Relaxed structures from a DFT study of an O vacancy near the interface of HfO2/SiO2 on Si(001)

They can include metastable forms and reference structures, such as a clean host or a free molecule. Learned potentials proposed many of the starting structures, and made any amorphous part.

A periodic cell (H4Hf33O129Si122, charge +2), relaxed in r2SCAN:
288
Lattice="10.8885 0 0 0 10.8885 0 1.0762 -0.3654 37.9438" pbc="T T T"
O 2.832 2.656 0.115
O 8.283 8.053 0.151
Si 3.999 3.788 0.314
Si 3.926 9.155 0.308
Si 9.404 9.228 0.306
Si 1.572 1.657 0.416
Si 1.844 6.888 0.539
Si 7.174 6.906 0.498
Si 7.48 1.752 0.567
Si 9.155 3.52 0.613
Si 2.776 10.805 1.549
Si 0.15 8.097 1.623
Si 5.638 2.707 1.658
Si 5.543 8.105 1.683
Si 8.418 10.856 1.732
Si 0.076 2.689 1.847
Si 8.271 5.322 1.803
Si 3.005 5.36 1.798
Si 4.223 1.269 2.937
Si 9.713 6.719 3.045
Si 1.494 9.473 3.021
Si 6.945 9.498 3.016
Si 1.509 4.066 3.106
Si 9.745 1.234 3.197
Si 6.887 4.037 3.163
Si 4.316 6.742 3.152
Si 5.579 -0.042 4.378
Si 2.892 2.637 4.369
Si 8.316 2.649 4.445
Si 2.879 8.129 4.401
Si 8.324 8.108 4.371
Si 0.173 5.422 4.463
Si 5.617 5.4 4.548
Si 0.215 10.782 4.504
Si 1.569 1.307 5.804
Si 6.941 1.3 5.773
Si 4.211 4.004 5.791
Si 9.692 4.03 5.792
Si 1.532 6.785 5.791
Si 7.013 6.777 5.825
Si 9.682 9.438 5.787
Si 4.247 9.485 5.776
Si 8.325 -0.055 7.112
Si 5.605 2.672 7.135
Si 11.072 2.675 7.142
Si 2.88 5.407 7.131
Si 2.918 -0.039 7.173
Si 8.361 5.398 7.176
Si 5.625 8.138 7.151
Si 11.053 8.107 7.159
Si 4.286 1.33 8.528
Si 9.683 1.309 8.478
Si 6.965 4.029 8.499
Si 1.532 4.065 8.499
Si 4.259 6.752 8.495
Si 9.714 6.76 8.545
Si 1.532 9.475 8.501
Si 6.997 9.499 8.51
Si 11.029 -0.066 9.832
Si 2.933 2.741 9.841
Si 5.67 -0.017 9.874
Si 8.321 2.663 9.852
Si 5.623 5.4 9.864
Si 11.076 5.402 9.891
Si 2.921 8.132 9.856
Si 8.344 8.137 9.883
Si 1.539 1.336 11.073
Si 9.659 4.044 11.196
Si 1.562 6.783 11.226
Si 6.964 6.776 11.223
Si 4.326 9.493 11.197
Si 7.006 1.319 11.292
Si 4.295 4.065 11.277
Si 9.683 9.499 11.273
Si 2.948 0.048 12.405
Si 11.044 2.62 12.429
Si 8.323 5.431 12.575
Si 2.951 5.483 12.608
Si 5.661 8.149 12.632
Si 11.095 8.146 12.585
Si 8.315 -0.069 12.703
Si 5.663 2.696 12.661
Si 1.514 4.009 13.703
Si 1.651 9.58 13.762
Si 4.266 1.278 13.93
Si 9.775 1.297 13.931
Si 9.718 6.789 13.931
Si 6.999 4.095 14.029
Si 4.238 6.89 14.052
Si 6.986 9.453 14.156
Si 2.619 2.497 15.06
Si 10.934 5.162 15.064
Si 0.553 0.172 15.179
Si 8.728 2.956 15.176
Si 3.27 8.747 15.229
Si 5.082 10.372 15.246
Si 5.846 5.748 15.308
Si 8.232 7.826 15.459
O 1.562 1.38 15.629
O 9.841 4.068 15.686
O 7.059 6.739 15.777
H 0.844 5.792 16.14
O 3.071 3.335 16.384
O 8.18 2.188 16.514
H 5.357 -0.081 16.647
O 11.199 10.243 16.588
O 5.104 5.406 16.722
O 2.492 8.638 16.707
O 8.907 8.095 16.95
Si 1.288 9.353 17.546
Si 2.612 3.384 17.93
O 6.502 3.58 17.915
Si 7.879 2.736 17.998
O 10.033 5.915 17.979
O 1.087 3.976 18.068
Si 5.319 4.659 18.122
Si 9.791 7.506 18.18
O 11.228 8.243 18.245
O 2.708 1.892 18.53
O 9.246 3.473 18.516
O 3.839 4.204 18.641
Si 10.522 4.501 18.617
O 1.967 10.252 18.718
O 7.472 1.518 18.955
O 5.94 5.599 19.299
Si 2.088 0.776 19.493
O 9.02 7.743 19.631
O 0.598 1.327 19.871
O 6.713 10.096 19.974
Si 7.572 0.575 20.233
O 10.755 4.771 20.196
O 9.164 0.287 20.448
Si 6.4 5.214 20.797
O 2.951 0.627 20.858
Si 10.429 1.075 21.033
O 7.854 4.585 21.099
Si 9.229 8.018 21.212
Hf 6.035 8.822 21.276
O 5.318 4.174 21.454
O 6.386 6.683 21.517
O 7.111 1.258 21.621
O 10.383 8.998 21.592
O 3.296 5.797 21.684
Hf 9.754 4.508 21.79
O 10.064 2.456 21.893
O 4.187 8.278 21.937
O 7.877 8.583 22.042
O 9.371 6.618 22.092
O 2.861 3.197 22.175
Si 3.924 4.398 22.199
O 1.584 7.74 22.153
O 11.103 0.334 22.32
Si 3.044 7.222 22.381
O 5.447 10.308 22.549
Hf 3.158 1.085 22.752
O 11.318 4.859 23.142
Hf 0.726 9.285 23.103
Hf 7.606 6.657 23.304
O 2.621 10.008 23.291
Hf 6.603 0.906 23.485
O 4.926 2.005 23.55
O 1.624 1.87 23.753
O 6.492 5.037 23.846
Hf 10.469 1.601 23.92
O 3.88 4.62 23.869
O 8.439 2.033 24.005
O 8.887 4.91 23.962
O 3.369 7.235 24.063
O 5.913 7.641 24.057
Hf 4.486 9.226 24.087
Hf 1.871 3.884 24.163
O 10.666 -0.216 24.726
Hf 10.464 6.088 24.701
O 11.489 7.888 24.653
O 8.756 7.498 24.763
O 6.252 10.206 24.862
O 3.744 0.413 25.047
Hf 7.55 3.658 25.01
Hf 5.066 5.969 24.992
O 11.022 3.131 25.261
O 6.604 1.729 25.53
O 1.404 5.54 25.465
Hf 4.562 2.276 25.67
O 2.739 3.085 25.925
O 5.624 4.067 25.983
Hf 2.18 7.386 25.987
O 3.741 8.837 26.009
O 6.729 6.343 26.34
O 3.786 6.083 26.531
O 8.658 9.83 26.504
O 9.822 6.063 26.599
Hf 6.898 -0.137 26.682
Hf 8.35 7.636 26.736
Hf 10.571 10.499 26.763
Hf 3.056 10.561 26.842
O 1.478 0.858 26.861
O 8.027 3.817 26.918
O 1.304 9.192 26.85
O 9.955 1.522 27.049
Hf 0.968 2.802 27.133
O 4.702 1.002 27.349
O 6.525 8.914 27.481
Hf 6.539 4.984 27.888
O 10.007 7.999 28.029
O 1.966 6.986 28.071
O 7.277 1.196 28.195
O 10.416 3.977 28.219
Hf 8.902 2.562 28.369
O 2.242 3.917 28.356
O 4.908 3.789 28.536
Hf 3.412 5.584 28.498
O 8.059 6.224 28.555
Hf 9.988 5.926 28.737
O 5.261 6.494 28.838
O 2.776 9.813 28.817
O 10.653 10.394 28.889
Hf 0.861 8.576 28.961
Hf 5.619 1.973 29.179
Hf 5.831 8.436 29.259
O 0.98 1.935 29.399
O 7.317 3.518 29.411
O 5.395 10.517 29.683
O 3.741 1.584 29.888
O 11.099 7.011 30.14
Hf 2.393 3.071 30.189
O 9.317 1.938 30.276
O 7.415 8.313 30.302
O 2.911 5.299 30.445
Hf 3.555 10.487 30.443
Hf 10.917 0.551 30.575
O 4.315 8.434 30.706
O 9.562 4.726 30.776
O 1.027 9.402 30.896
O 5.88 2.531 31.245
Hf 7.957 3.282 31.384
O 2.012 0.851 31.626
O 1.111 3.757 31.677
Si 7.747 8.459 31.869
Si 10.615 4.555 31.976
O 3.568 3.492 32.056
O 7.013 4.943 32.065
Hf 11.187 7.932 32.13
O 9.195 7.894 32.179
O 9.886 0.073 32.25
O 7.449 9.978 32.311
Si 4.873 2.673 32.523
Hf 2.556 5.268 32.454
O 2.462 7.311 32.471
O 7.851 1.74 32.611
O 11.298 5.872 32.634
O 6.501 7.601 32.632
Hf 4.247 8.057 32.571
O 3.384 9.872 32.727
Si 8.421 0.27 32.907
O 4.289 1.208 32.924
Si 2.821 0.503 33.009
O 9.801 3.627 33.071
Si 6.381 5.959 33.104
O 4.711 6.061 33.095
O 5.441 3.386 33.879
O 11.213 8.698 33.981
O 1.945 0.741 34.309
O 8.275 0.09 34.527
O 2.381 5.14 34.52
O 7.209 5.879 34.487
Si 9.987 3.434 34.729
O 11.526 2.887 35.071
O 8.773 2.536 35.245
O 9.206 7.485 35.232
O 3.468 2.541 35.318
O 9.691 4.939 35.269
Si 1.959 1.911 35.45
Si 5.101 2.807 35.392
Si 10.664 8.193 35.393
O 6.192 1.582 35.494
Si 8.488 6.052 35.486
Si 7.804 1.251 35.553
Si 1.843 5.815 35.803
O 11.698 6.968 35.833
O 5.391 3.797 36.649
O 10.771 9.224 36.643
O 1.843 1.21 36.892
O 8.147 0.767 37.036
O 7.86 5.924 36.961
H 5.604 9.317 36.993
H 10.693 3.575 37.211
O 2.451 5.486 37.206
O 3.911 7.62 37.743

A periodic cell (H4Hf33O129Si122, charge +1, net moment 1 μB), relaxed in r2SCAN:
288
Lattice="10.8885 0 0 0 10.8885 0 1.0762 -0.3654 37.9438" pbc="T T T"
O 2.901 2.571 0.132
Si 1.854 6.86 0.093
Si 1.554 1.662 0.304
Si 4.044 3.728 0.266
O 8.251 8.004 0.255
Si 9.473 9.077 0.318
Si 3.967 9.186 0.264
Si 7.471 1.664 0.526
Si 9.094 3.451 0.545
Si 7.12 6.866 0.505
Si 2.739 10.785 1.501
Si 2.933 5.37 1.579
Si 0.247 7.947 1.554
Si 5.643 2.63 1.651
Si 5.514 8.092 1.689
Si 8.449 10.779 1.682
Si 0.051 2.668 1.772
Si 8.245 5.251 1.771
Si 4.199 1.217 2.896
Si 1.506 4.061 2.98
Si 9.73 6.646 2.972
Si 4.236 6.681 3.046
Si 1.487 9.407 2.954
Si 6.957 9.461 2.98
Si 9.742 1.202 3.134
Si 6.876 3.975 3.139
Si 2.871 2.622 4.298
Si 8.338 8.053 4.317
Si 5.574 10.806 4.345
Si 8.315 2.598 4.42
Si 0.174 5.362 4.415
Si 2.864 8.082 4.359
Si 0.204 10.731 4.442
Si 5.566 5.36 4.473
Si 1.555 1.271 5.734
Si 6.93 1.257 5.741
Si 4.19 3.967 5.743
Si 1.515 6.741 5.746
Si 6.991 6.727 5.749
Si 4.243 9.435 5.729
Si 9.675 9.396 5.74
Si 9.694 3.981 5.752
Si 5.59 2.638 7.101
Si 11.068 2.626 7.112
Si 2.866 5.369 7.101
Si 8.344 5.357 7.126
Si 5.623 8.093 7.112
Si 11.041 8.069 7.127
Si 2.91 10.816 7.122
Si 8.317 10.787 7.084
Si 9.674 1.268 8.446
Si 4.272 1.292 8.491
Si 1.522 4.024 8.468
Si 6.955 3.994 8.462
Si 4.252 6.715 8.458
Si 9.695 6.722 8.504
Si 1.525 9.443 8.459
Si 6.986 9.454 8.479
Si 5.658 -0.053 9.849
Si 8.313 2.628 9.829
Si 2.923 2.704 9.822
Si 5.616 5.366 9.841
Si 2.915 8.102 9.828
Si 11.023 10.787 9.808
Si 11.061 5.367 9.863
Si 8.333 8.097 9.865
Si 1.528 1.301 11.055
Si 9.648 4.012 11.176
Si 6.953 6.74 11.207
Si 1.553 6.752 11.195
Si 4.317 9.46 11.177
Si 9.676 9.464 11.249
Si 6.995 1.286 11.268
Si 4.288 4.032 11.255
Si 2.938 0.018 12.399
Si 11.037 2.591 12.423
Si 8.312 5.396 12.573
Si 2.944 5.457 12.591
Si 5.653 8.118 12.623
Si 11.089 8.114 12.57
Si 8.308 -0.101 12.685
Si 5.656 2.668 12.65
Si 1.507 3.986 13.69
Si 1.641 9.549 13.752
Si 4.255 1.256 13.92
Si 9.762 1.268 13.921
Si 9.712 6.761 13.919
Si 6.986 4.062 14.032
Si 4.226 6.866 14.046
Si 6.982 9.423 14.142
Si 2.612 2.485 15.066
Si 10.927 5.136 15.06
Si 0.544 0.147 15.175
Si 8.716 2.92 15.191
Si 3.261 8.732 15.233
Si 5.082 10.353 15.233
Si 5.834 5.726 15.32
Si 8.238 7.802 15.466
O 1.552 1.359 15.601
O 9.833 4.04 15.661
O 7.06 6.715 15.754
H 0.833 5.766 16.137
O 3.049 3.318 16.391
O 8.19 2.159 16.534
H 5.364 -0.101 16.631
O 11.198 10.23 16.584
O 5.096 5.412 16.736
O 2.496 8.649 16.711
O 8.909 8.074 16.948
Si 1.29 9.358 17.565
O 6.519 3.594 17.87
Si 7.883 2.734 18.018
Si 2.605 3.377 17.951
O 10.034 5.913 17.989
O 1.089 3.989 18.082
Si 5.331 4.658 18.14
Si 9.791 7.503 18.203
O 11.232 8.235 18.235
O 2.685 1.884 18.541
O 9.256 3.472 18.507
O 3.85 4.186 18.637
Si 10.524 4.505 18.657
O 1.957 10.263 18.728
O 7.444 1.541 18.986
O 5.955 5.587 19.311
Si 2.077 0.78 19.537
O 9.029 7.771 19.64
O 0.587 1.324 19.908
O 6.692 10.122 20.015
O 10.751 4.779 20.223
Si 7.555 0.598 20.277
O 9.151 0.321 20.463
Si 6.419 5.243 20.829
O 2.949 0.638 20.887
Si 10.414 1.097 21.081
O 7.868 4.597 21.102
Si 9.242 8.053 21.231
Hf 6.03 8.863 21.355
O 5.327 4.215 21.483
O 6.415 6.724 21.518
O 10.418 9.014 21.588
O 7.105 1.29 21.657
O 3.305 5.83 21.717
Hf 9.757 4.534 21.847
O 10.068 2.487 21.919
O 4.175 8.31 21.922
O 9.368 6.647 22.094
O 7.903 8.632 22.066
O 2.887 3.22 22.2
Si 3.935 4.433 22.24
O 1.583 7.754 22.209
O 11.066 0.349 22.367
Si 3.053 7.257 22.42
O 5.416 10.366 22.597
Hf 3.184 1.109 22.795
Hf 0.727 9.311 23.15
O 11.333 4.888 23.168
Hf 7.625 6.715 23.346
O 2.617 10.036 23.321
Hf 6.612 0.944 23.539
O 4.936 2.047 23.59
O 1.635 1.887 23.763
O 3.887 4.663 23.901
O 6.507 5.098 23.86
Hf 10.48 1.622 23.987
O 8.452 2.066 24.028
O 8.904 4.952 23.975
O 5.922 7.706 24.046
O 3.394 7.287 24.096
Hf 1.879 3.907 24.206
Hf 4.48 9.285 24.159
Hf 10.487 6.128 24.742
O 11.509 7.929 24.707
O 10.687 -0.197 24.772
O 8.78 7.542 24.79
O 6.282 10.244 24.895
Hf 7.554 3.7 25.035
Hf 5.076 6.019 25.024
O 3.77 0.426 25.08
O 11.048 3.155 25.293
O 1.428 5.575 25.489
O 6.621 1.773 25.556
Hf 4.576 2.311 25.715
O 2.754 3.11 25.948
O 5.638 4.11 25.977
Hf 2.204 7.41 26.062
O 3.765 8.869 26.069
O 6.74 6.402 26.348
O 8.677 9.861 26.546
O 3.808 6.116 26.569
O 9.849 6.115 26.623
Hf 6.922 -0.098 26.73
Hf 8.38 7.676 26.785
Hf 10.595 10.523 26.826
O 1.504 0.881 26.878
O 8.044 3.872 26.924
O 1.345 9.223 26.919
Hf 3.074 10.588 26.926
O 9.97 1.547 27.076
Hf 0.998 2.825 27.204
O 4.722 1.044 27.374
O 6.527 8.972 27.526
Hf 6.563 5.044 27.909
O 2.001 7.023 28.132
O 10.04 8.045 28.068
O 7.306 1.256 28.205
O 10.439 4.026 28.21
Hf 8.93 2.612 28.404
O 2.273 3.94 28.382
O 4.943 3.854 28.519
Hf 3.439 5.599 28.58
O 8.086 6.28 28.552
Hf 10.016 5.962 28.787
O 5.278 6.562 28.883
O 2.803 9.909 28.917
O 10.681 10.437 28.922
Hf 0.886 8.62 29.039
Hf 5.643 2.035 29.2
Hf 5.828 8.505 29.314
O 0.978 1.987 29.387
O 7.345 3.585 29.412
O 5.441 -0.254 29.71
O 3.759 1.682 29.899
O 11.119 7.036 30.179
O 9.332 1.996 30.299
Hf 2.377 3.126 30.262
O 7.438 8.3 30.297
Hf 3.621 -0.277 30.543
O 2.925 5.252 30.483
Hf 10.948 0.593 30.622
O 9.59 4.802 30.71
O 4.371 8.593 30.801
O 0.963 9.439 30.961
O 5.88 2.638 31.226
Hf 7.954 3.336 31.418
O 2.007 0.912 31.628
O 1.069 3.744 31.732
Si 7.739 8.488 31.872
Si 10.591 4.585 31.955
O 7.048 5.036 32.076
O 3.547 3.51 32.156
Hf 11.182 7.927 32.195
O 9.186 7.951 32.238
O 7.438 10.027 32.22
O 9.889 0.109 32.268
O 2.444 7.322 32.329
Si 4.883 2.686 32.522
O 7.812 1.742 32.577
Hf 2.549 5.291 32.615
O 6.478 7.679 32.639
Hf 4.157 8.122 32.642
O 11.275 5.862 32.675
O 4.315 1.173 32.769
Si 8.402 0.284 32.874
O 3.258 9.925 32.858
O 9.62 3.69 32.956
O 4.688 6.115 33.017
Si 2.775 0.618 33.084
Si 6.343 6.04 33.08
O 5.567 3.337 33.851
O 11.371 8.343 34.124
O 1.954 1.091 34.322
O 8.235 0.025 34.481
O 7.034 5.991 34.536
Si 9.803 3.418 34.626
O 2.591 5.434 34.579
O 11.283 2.857 34.848
O 8.611 2.496 35.166
O 9.41 4.868 35.202
O 3.591 2.548 35.256
O 9.194 7.416 35.313
Si 5.167 2.766 35.355
Si 7.757 1.168 35.513
O 6.149 1.458 35.494
Si 8.35 6.049 35.49
Si 10.784 7.774 35.506
Si 1.921 2.361 35.553
O 11.53 6.403 36.006
Si 1.973 5.432 36.09
O 1.871 3.861 36.477
O 5.52 3.723 36.644
O 10.955 8.908 36.688
O 1.84 1.282 36.825
O 8.144 0.694 37.001
O 7.744 5.932 36.991
H 5.741 9.425 37.041
H 10.501 3.482 37.114
O 4.005 7.686 37.598

A periodic cell (H4Hf33O129Si122), relaxed in r2SCAN:
288
Lattice="10.8885 0 0 0 10.8885 0 1.0762 -0.3654 37.9438" pbc="T T T"
O 2.906 2.566 0.101
Si 1.851 6.867 0.117
O 8.247 8.006 0.228
Si 1.558 1.661 0.312
Si 4.043 3.728 0.277
Si 9.469 9.081 0.329
Si 3.961 9.187 0.274
Si 7.469 1.667 0.541
Si 7.117 6.873 0.516
Si 9.09 3.451 0.557
Si 2.732 10.787 1.496
Si 5.639 2.633 1.649
Si 2.935 5.367 1.575
Si 0.237 7.954 1.552
Si 5.512 8.093 1.688
Si 8.448 10.78 1.68
Si 0.057 2.669 1.766
Si 8.238 5.258 1.768
Si 4.194 1.219 2.901
Si 1.502 4.066 2.988
Si 9.725 6.649 2.98
Si 4.235 6.683 3.05
Si 1.484 9.409 2.958
Si 6.953 9.466 2.986
Si 9.743 1.205 3.134
Si 6.874 3.978 3.141
Si 2.867 2.625 4.291
Si 8.334 8.057 4.312
Si 5.569 10.809 4.341
Si 8.313 2.6 4.411
Si 0.172 5.367 4.412
Si 2.862 8.083 4.352
Si 0.202 10.734 4.438
Si 5.564 5.362 4.469
Si 1.554 1.274 5.734
Si 6.928 1.262 5.739
Si 4.186 3.97 5.742
Si 1.512 6.747 5.748
Si 4.24 9.436 5.729
Si 9.671 9.4 5.74
Si 9.692 3.983 5.751
Si 6.989 6.731 5.75
Si 5.588 2.641 7.092
Si 11.064 2.629 7.103
Si 2.863 5.373 7.093
Si 8.343 5.36 7.118
Si 5.62 8.096 7.105
Si 11.039 8.073 7.12
Si 2.907 10.818 7.114
Si 8.313 10.792 7.075
Si 9.671 1.271 8.443
Si 4.27 1.295 8.487
Si 1.519 4.028 8.464
Si 6.952 3.997 8.459
Si 4.249 6.717 8.456
Si 9.693 6.725 8.501
Si 1.522 9.447 8.457
Si 6.984 9.459 8.475
Si 5.656 -0.05 9.84
Si 8.31 2.632 9.818
Si 2.921 2.707 9.811
Si 5.613 5.369 9.831
Si 2.912 8.105 9.819
Si 11.02 10.791 9.8
Si 11.059 5.37 9.855
Si 8.331 8.102 9.855
Si 1.525 1.307 11.05
Si 4.285 4.036 11.249
Si 9.646 4.015 11.171
Si 6.95 6.744 11.2
Si 1.55 6.755 11.192
Si 4.313 9.465 11.173
Si 9.674 9.468 11.244
Si 6.993 1.29 11.261
Si 2.934 0.023 12.387
Si 11.033 2.595 12.412
Si 5.653 2.671 12.638
Si 8.31 5.402 12.558
Si 2.942 5.459 12.583
Si 5.649 8.12 12.613
Si 11.087 8.119 12.561
Si 8.307 -0.096 12.676
Si 1.505 3.987 13.687
Si 1.638 9.555 13.748
Si 4.252 1.261 13.912
Si 9.759 1.274 13.918
Si 9.708 6.766 13.913
Si 6.985 4.068 14.019
Si 4.226 6.866 14.043
Si 6.979 9.427 14.134
Si 10.921 5.139 15.048
Si 2.61 2.484 15.056
Si 0.541 0.153 15.164
Si 8.712 2.931 15.175
Si 3.26 8.734 15.22
Si 5.077 10.354 15.221
Si 5.838 5.727 15.307
Si 8.232 7.807 15.454
O 1.552 1.361 15.608
O 9.828 4.047 15.667
O 7.056 6.72 15.762
H 0.824 5.768 16.13
O 3.049 3.315 16.389
O 8.177 2.176 16.525
H 5.353 -0.102 16.622
O 11.194 10.238 16.582
O 5.111 5.393 16.731
O 2.496 8.653 16.707
O 8.903 8.077 16.946
Si 1.288 9.363 17.551
Si 2.602 3.38 17.942
O 6.504 3.569 17.921
Si 7.884 2.729 18.013
O 10.03 5.919 18.001
O 1.085 3.989 18.083
Si 5.326 4.654 18.139
Si 9.789 7.511 18.194
O 11.23 8.242 18.234
O 9.25 3.474 18.512
O 2.682 1.893 18.551
O 3.841 4.195 18.638
Si 10.52 4.506 18.65
O 1.953 10.264 18.726
O 7.481 1.513 18.974
O 5.945 5.591 19.314
Si 2.071 0.779 19.53
O 9.032 7.78 19.641
O 0.578 1.319 19.909
O 6.691 10.118 20.022
O 10.748 4.771 20.223
Si 7.558 0.594 20.278
O 9.149 0.305 20.499
Si 6.414 5.24 20.825
O 2.939 0.638 20.887
Si 10.416 1.092 21.088
O 7.864 4.595 21.107
Si 9.242 8.051 21.231
Hf 6.029 8.856 21.354
O 5.323 4.212 21.485
O 6.411 6.718 21.521
O 7.093 1.297 21.65
O 10.412 9.011 21.607
O 3.302 5.83 21.721
Hf 9.756 4.531 21.841
O 10.07 2.483 21.928
O 4.173 8.308 21.926
O 9.368 6.643 22.093
O 7.9 8.625 22.068
O 2.881 3.22 22.203
Si 3.931 4.432 22.241
O 1.581 7.752 22.217
O 11.08 0.35 22.373
Si 3.052 7.256 22.425
O 5.418 10.361 22.598
Hf 3.178 1.106 22.791
O 11.33 4.883 23.171
Hf 0.728 9.31 23.158
Hf 7.624 6.71 23.345
O 2.62 10.034 23.326
Hf 6.609 0.943 23.533
O 4.931 2.042 23.589
O 1.638 1.886 23.772
O 3.885 4.661 23.903
O 6.505 5.095 23.862
Hf 10.481 1.621 23.992
O 8.452 2.062 24.029
O 8.902 4.951 23.979
O 5.921 7.703 24.05
O 3.394 7.285 24.1
Hf 1.878 3.905 24.21
Hf 4.482 9.284 24.162
Hf 10.485 6.127 24.743
O 11.508 7.928 24.715
O 10.686 -0.198 24.777
O 8.778 7.54 24.791
O 6.285 10.244 24.895
Hf 7.553 3.697 25.036
Hf 5.076 6.016 25.027
O 3.773 0.421 25.087
O 11.048 3.151 25.298
O 1.427 5.574 25.491
O 6.619 1.772 25.553
Hf 4.574 2.306 25.716
O 2.755 3.108 25.953
O 5.637 4.106 25.979
Hf 2.205 7.407 26.068
O 3.766 8.866 26.073
O 6.74 6.401 26.351
O 8.677 9.859 26.549
O 3.808 6.113 26.571
O 9.849 6.115 26.624
Hf 6.922 -0.097 26.731
Hf 8.381 7.675 26.787
Hf 10.595 10.519 26.834
O 1.505 0.877 26.881
O 8.044 3.872 26.925
O 1.347 9.222 26.924
Hf 3.076 10.584 26.935
O 9.97 1.544 27.081
Hf 1 2.821 27.213
O 4.725 1.042 27.377
O 6.523 8.975 27.529
Hf 6.564 5.043 27.912
O 2.006 7.024 28.136
O 10.041 8.046 28.068
O 7.306 1.258 28.205
O 10.44 4.026 28.21
Hf 8.931 2.612 28.41
O 2.274 3.94 28.384
O 4.944 3.855 28.522
Hf 3.441 5.597 28.589
O 8.087 6.282 28.552
Hf 10.017 5.961 28.792
O 5.28 6.563 28.884
O 2.807 9.908 28.926
O 10.683 10.437 28.927
Hf 0.887 8.619 29.047
Hf 5.644 2.036 29.208
Hf 5.826 8.507 29.318
O 0.978 1.988 29.385
O 7.347 3.586 29.413
O 5.445 -0.249 29.717
O 3.757 1.684 29.896
O 11.121 7.034 30.176
O 9.336 1.998 30.299
Hf 2.376 3.128 30.271
O 7.436 8.299 30.298
O 2.926 5.249 30.486
Hf 3.627 -0.273 30.555
Hf 10.95 0.593 30.629
O 9.592 4.805 30.709
O 4.374 8.595 30.806
O 0.958 9.438 30.965
O 5.875 2.645 31.227
Hf 7.953 3.34 31.425
O 2.005 0.915 31.626
O 1.064 3.741 31.733
Si 7.738 8.486 31.874
Si 10.589 4.585 31.959
O 7.045 5.041 32.07
O 3.544 3.508 32.159
O 9.186 7.947 32.231
Hf 11.182 7.927 32.211
O 7.44 10.025 32.219
O 9.886 0.111 32.268
O 2.446 7.32 32.33
Si 4.881 2.688 32.529
O 7.806 1.738 32.563
Hf 2.55 5.289 32.637
O 6.476 7.678 32.64
Hf 4.157 8.12 32.649
O 11.276 5.862 32.676
O 4.314 1.169 32.754
O 3.257 9.926 32.849
Si 8.398 0.284 32.88
O 9.613 3.694 32.954
O 4.688 6.114 33.018
Si 2.773 0.62 33.087
Si 6.344 6.038 33.086
O 5.569 3.338 33.851
O 11.366 8.349 34.127
O 1.948 1.086 34.32
O 8.226 0.028 34.481
O 7.037 5.99 34.535
Si 9.801 3.419 34.634
O 2.591 5.443 34.586
O 11.281 2.855 34.836
O 8.6 2.497 35.148
O 3.586 2.556 35.23
O 9.408 4.87 35.2
O 9.193 7.417 35.3
Si 5.162 2.77 35.364
Si 7.751 1.171 35.522
O 6.141 1.458 35.486
Si 8.35 6.052 35.502
Si 10.78 7.781 35.519
Si 1.92 2.365 35.563
O 11.529 6.406 35.993
Si 1.976 5.441 36.111
O 1.866 3.864 36.468
O 5.518 3.728 36.642
O 10.952 8.915 36.689
O 1.845 1.282 36.821
O 8.146 0.706 37.002
O 7.74 5.936 36.993
H 5.736 9.423 37.046
H 10.48 3.465 37.114
O 4 7.688 37.593
